Relaxed crystal structures

CaMgC (Pnma), relaxed in r2SCAN:
{"group": "Pnma", "cell": {"a": 9.202, "b": 3.956, "c": 6.056}, "sites": [["Mg", "4c", 0.4276, 0.25, 0.5782], ["Ca", "4c", 0.351, 0.25, 0.0426], ["C", "4c", 0.0935, 0.25, 0.2298]]}

CaMgSi (Pnma), relaxed in r2SCAN:
{"group": "Pnma", "cell": {"a": 9.902, "b": 4.657, "c": 6.824}, "sites": [["Mg", "4c", 0.3942, 0.25, 0.5131], ["Ca", "4c", 0.3618, 0.25, 0.0018], ["Si", "4c", 0.1149, 0.25, 0.2348]]}

CaBeC (Pnma), relaxed in r2SCAN:
{"group": "Pnma", "cell": {"a": 8.68, "b": 3.323, "c": 5.753}, "sites": [["Be", "4c", 0.4724, 0.25, 0.5899], ["Ca", "4c", 0.3347, 0.25, 0.0084], ["C", "4c", 0.065, 0.25, 0.2021]]}

CaBeC (P42/mmc), relaxed in r2SCAN:
{"group": "P4_2/mmc", "cell": {"a": 3.46, "c": 7.392}, "sites": [["Ca", "2e", 0, 0, 0.25], ["Be", "2b", 0.5, 0.5, 0], ["C", "2c", 0, 0.5, 0]]}

CaBeC (Pnma), relaxed in r2SCAN:
{"group": "Pnma", "cell": {"a": 5.953, "b": 3.261, "c": 8.073}, "sites": [["Be", "4c", 0.1019, 0.25, 1.0013], ["Ca", "4c", 0.4944, 0.25, 0.8233], ["C", "4c", 0.8006, 0.25, 0.0595]]}
